Relaxed crystal structures

Ac2CoCrO6 (R-3), relaxed in r2SCAN+U:
{"group": "R-3", "cell": {"a": 5.548, "c": 13.503}, "sites": [["Co", "3a", 0, 0, 0], ["Cr", "3b", 0, 0, 0.5], ["Ac", "6c", 0, 0, 0.2498], ["O", "18f", 0.0036, 0.472, 0.7492]]}
